Relaxed point defects in Nb8Co7Ge8 (F-43m)

Each is one defect in a periodic cell, named by the atoms that it adds and removes. Nearby atoms may have rearranged, and its site needn't be the most stable one. Unless it was free, the lattice is the bulk crystal's, which may come from another functional.

One Nb vacancy (Co28Ge32Nb31, net moment 1 μB), relaxed in r2SCAN:
91
Lattice="0 11.2567 0 -11.2567 0 0 0 0 11.2567" pbc="T T T"
Co -2.82 8.437 0.014
Nb -6.952 4.304 1.32
Nb -4.314 6.943 1.312
Nb -1.302 9.955 1.28
Ge -7.107 1.443 1.443
Nb -4.238 1.386 1.386
Ge -1.363 1.415 1.415
Ge -9.814 4.149 1.443
Ge -4.189 4.194 1.429
Nb -1.368 4.213 1.386
Nb -9.871 7.018 1.386
Ge -7.063 7.068 1.429
Ge -1.434 7.061 1.437
Ge -4.196 9.823 1.437
Ge -9.842 9.894 1.415
Nb -7.043 9.888 1.386
Co -5.633 2.822 2.822
Co -8.435 5.623 2.822
Co -2.821 5.65 2.815
Co -5.606 8.436 2.815
Co -0.02 8.432 2.814
Co -2.825 11.237 2.814
Co -0.013 2.868 2.868
Co -8.388 11.244 2.868
Ge -9.814 1.443 4.149
Ge -4.189 1.429 4.194
Nb -1.368 1.386 4.213
Ge -7.061 4.196 4.196
Nb -4.241 4.239 4.239
Ge -1.442 4.204 4.204
Nb -7.018 7.016 4.239
Ge -9.828 7.068 4.194
Ge -4.192 7.065 4.19
Ge -7.053 9.815 4.204
Ge -1.438 9.818 4.179
Nb -9.87 9.888 4.213
Nb -6.952 1.32 4.304
Nb -9.936 4.304 4.304
Nb -1.311 6.941 4.309
Nb -4.316 9.946 4.309
Co -8.435 2.822 5.623
Co -5.625 5.632 5.632
Co -2.817 8.44 5.61
Co -0.006 11.251 5.634
Co -2.821 2.815 5.65
Co -8.442 8.436 5.65
Nb -4.314 1.312 6.943
Nb -1.311 4.309 6.941
Nb -9.944 6.943 6.943
Nb -6.947 9.946 6.941
Nb -9.871 1.386 7.018
Nb -7.018 4.239 7.016
Nb -4.242 7.015 7.015
Nb -1.385 9.872 7.008
Ge -7.063 1.429 7.068
Ge -1.434 1.437 7.061
Ge -9.828 4.194 7.068
Ge -4.192 4.19 7.065
Ge -7.066 7.065 7.065
Ge -1.433 7.058 7.058
Ge -9.82 9.823 7.061
Ge -4.199 9.823 7.058
Co -2.82 0.014 8.437
Co -5.606 2.815 8.436
Co -0.02 2.814 8.432
Co -2.817 5.61 8.44
Co -8.442 5.65 8.436
Co -11.242 8.437 8.437
Co -5.646 8.44 8.44
Co -8.442 11.237 8.432
Ge -4.196 1.437 9.823
Ge -7.053 4.204 9.815
Ge -1.438 4.179 9.818
Ge -9.82 7.061 9.823
Ge -4.199 7.058 9.823
Ge -7.078 9.818 9.818
Ge -1.442 9.815 9.815
Ge -9.842 1.415 9.894
Nb -7.043 1.386 9.888
Nb -9.87 4.213 9.888
Nb -4.316 4.309 9.946
Nb -6.947 6.941 9.946
Nb -1.385 7.008 9.872
Nb -4.248 9.872 9.872
Nb -1.302 1.28 9.955
Nb -9.977 9.955 9.955
Co -2.825 2.814 11.237
Co -8.388 2.868 11.244
Co -8.442 8.432 11.237
Co -0.006 5.634 11.251
Co -5.623 11.251 11.251

One Co vacancy (Co27Ge32Nb32), relaxed in r2SCAN:
91
Lattice="0 11.2567 0 -11.2567 0 0 0 0 11.2567" pbc="T T T"
Co -5.628 0 0
Co -8.441 2.816 0.009
Co 0 5.628 0
Co -2.816 8.441 0.009
Nb -9.943 1.314 1.314
Nb -6.915 4.342 1.292
Nb -4.342 6.915 1.292
Nb -1.314 9.943 1.314
Ge -7.066 1.446 1.446
Nb -4.251 1.391 1.391
Ge -1.433 1.433 1.433
Ge -9.81 4.191 1.446
Nb -1.391 4.251 1.391
Nb -9.866 7.006 1.391
Ge -1.446 7.066 1.446
Ge -9.824 9.824 1.433
Ge -4.191 9.81 1.446
Nb -7.006 9.866 1.391
Ge -4.194 4.194 1.471
Ge -7.062 7.062 1.471
Co -8.441 0.009 2.816
Co -11.248 2.816 2.816
Co -5.643 2.819 2.819
Co -8.437 5.613 2.819
Co -2.819 5.643 2.819
Co -5.613 8.437 2.819
Co -0.009 8.441 2.816
Co -2.816 11.248 2.816
Ge -9.81 1.446 4.191
Ge -4.194 1.471 4.194
Ge -7.089 4.168 4.168
Ge -1.471 4.194 4.194
Ge -9.785 7.062 4.194
Ge -4.168 7.089 4.168
Ge -7.062 9.785 4.194
Ge -1.446 9.81 4.191
Nb -6.915 1.292 4.342
Nb -1.391 1.391 4.251
Nb -9.965 4.342 4.342
Nb -1.292 6.915 4.342
Nb -9.866 9.866 4.251
Nb -4.342 9.965 4.342
Nb -4.381 4.381 4.381
Nb -6.876 6.876 4.381
Co 0 0 5.628
Co -8.437 2.819 5.613
Co -2.819 2.819 5.643
Co -8.437 8.437 5.643
Co -2.819 8.437 5.613
Nb -4.342 1.292 6.915
Nb -1.292 4.342 6.915
Nb -6.876 4.381 6.876
Nb -9.965 6.915 6.915
Nb -4.381 6.876 6.876
Nb -6.915 9.965 6.915
Nb -9.866 1.391 7.006
Nb -1.391 9.866 7.006
Ge -1.446 1.446 7.066
Ge -7.062 1.471 7.062
Ge -9.785 4.194 7.062
Ge -4.168 4.168 7.089
Ge -7.089 7.089 7.089
Ge -1.471 7.062 7.062
Ge -9.81 9.81 7.066
Ge -4.194 9.785 7.062
Co -2.816 0.009 8.441
Co -5.613 2.819 8.437
Co -0.009 2.816 8.441
Co -8.437 5.643 8.437
Co -2.819 5.613 8.437
Co -11.248 8.441 8.441
Co -5.643 8.437 8.437
Co -8.441 11.248 8.441
Ge -9.824 1.433 9.824
Ge -4.191 1.446 9.81
Ge -7.062 4.194 9.785
Ge -1.446 4.191 9.81
Ge -9.81 7.066 9.81
Ge -4.194 7.062 9.785
Ge -7.066 9.81 9.81
Ge -1.433 9.824 9.824
Nb -1.314 1.314 9.943
Nb -7.006 1.391 9.866
Nb -9.866 4.251 9.866
Nb -1.391 7.006 9.866
Nb -9.943 9.943 9.943
Nb -4.251 9.866 9.866
Nb -4.342 4.342 9.965
Nb -6.915 6.915 9.965
Co -2.816 2.816 11.248
Co -8.441 8.441 11.248

One Ge vacancy (Co28Ge31Nb32, net moment 2.5 μB), relaxed in r2SCAN:
91
Lattice="0 11.2567 0 -11.2567 0 0 0 0 11.2567" pbc="T T T"
Co -5.622 0 0
Co -8.441 2.816 0.016
Co 0 5.635 0
Co -2.813 8.443 0.013
Nb -9.928 1.329 1.329
Nb -6.917 4.34 1.346
Nb -4.339 6.918 1.308
Nb -1.316 9.94 1.323
Nb -4.242 1.39 1.39
Ge -1.427 1.436 1.436
Nb -1.385 4.253 1.401
Nb -9.866 7.015 1.39
Ge -1.443 7.068 1.447
Ge -9.821 9.83 1.436
Ge -4.189 9.814 1.447
Nb -7.004 9.872 1.401
Ge -7.057 1.452 1.452
Ge -9.805 4.199 1.452
Ge -4.183 4.196 1.481
Ge -7.061 7.073 1.481
Co -8.441 0.016 2.816
Co -11.241 2.816 2.816
Co -5.624 2.808 2.808
Co -8.449 5.633 2.808
Co -2.818 5.659 2.82
Co -5.598 8.439 2.82
Co -0.012 8.448 2.819
Co -2.809 11.245 2.819
Ge -9.805 1.452 4.199
Ge -4.183 1.481 4.196
Co -7.029 4.228 4.228
Ge -1.472 4.2 4.2
Ge -9.776 7.073 4.196
Ge -4.162 7.095 4.168
Ge -7.056 9.785 4.2
Ge -1.439 9.817 4.199
Nb -6.917 1.346 4.34
Nb -1.385 1.401 4.253
Nb -9.911 4.34 4.34
Nb -1.293 6.924 4.333
Nb -9.855 9.872 4.253
Nb -4.333 9.963 4.333
Nb -4.465 4.381 4.381
Nb -6.876 6.791 4.381
Co 0 0 5.635
Co -8.449 2.808 5.633
Co -2.82 8.437 5.62
Co -2.818 2.82 5.659
Co -8.437 8.439 5.659
Nb -6.876 4.381 6.791
Nb -4.339 1.308 6.918
Nb -1.293 4.333 6.924
Nb -9.949 6.918 6.918
Nb -4.369 6.888 6.888
Nb -6.923 9.963 6.924
Nb -9.866 1.39 7.015
Nb -1.389 9.868 7.011
Ge -1.443 1.447 7.068
Ge -7.061 1.481 7.073
Ge -9.776 4.196 7.073
Ge -4.162 4.168 7.095
Ge -7.088 7.095 7.095
Ge -1.463 7.063 7.063
Ge -9.81 9.814 7.068
Ge -4.194 9.793 7.063
Co -2.813 0.013 8.443
Co -5.598 2.82 8.439
Co -0.012 2.819 8.448
Co -2.82 5.62 8.437
Co -8.437 5.659 8.439
Co -11.244 8.443 8.443
Co -5.637 8.437 8.437
Co -8.438 11.245 8.448
Ge -9.821 1.436 9.83
Ge -4.189 1.447 9.814
Ge -7.056 4.2 9.785
Ge -1.439 4.199 9.817
Ge -9.81 7.068 9.814
Ge -4.194 7.063 9.793
Ge -7.058 9.817 9.817
Ge -1.43 9.827 9.827
Nb -1.316 1.323 9.941
Nb -7.004 1.401 9.872
Nb -9.855 4.253 9.872
Nb -1.389 7.011 9.868
Nb -9.934 9.94 9.941
Nb -4.246 9.868 9.868
Nb -4.333 4.333 9.963
Nb -6.923 6.924 9.963
Co -2.809 2.819 11.245
Co -8.438 8.448 11.245
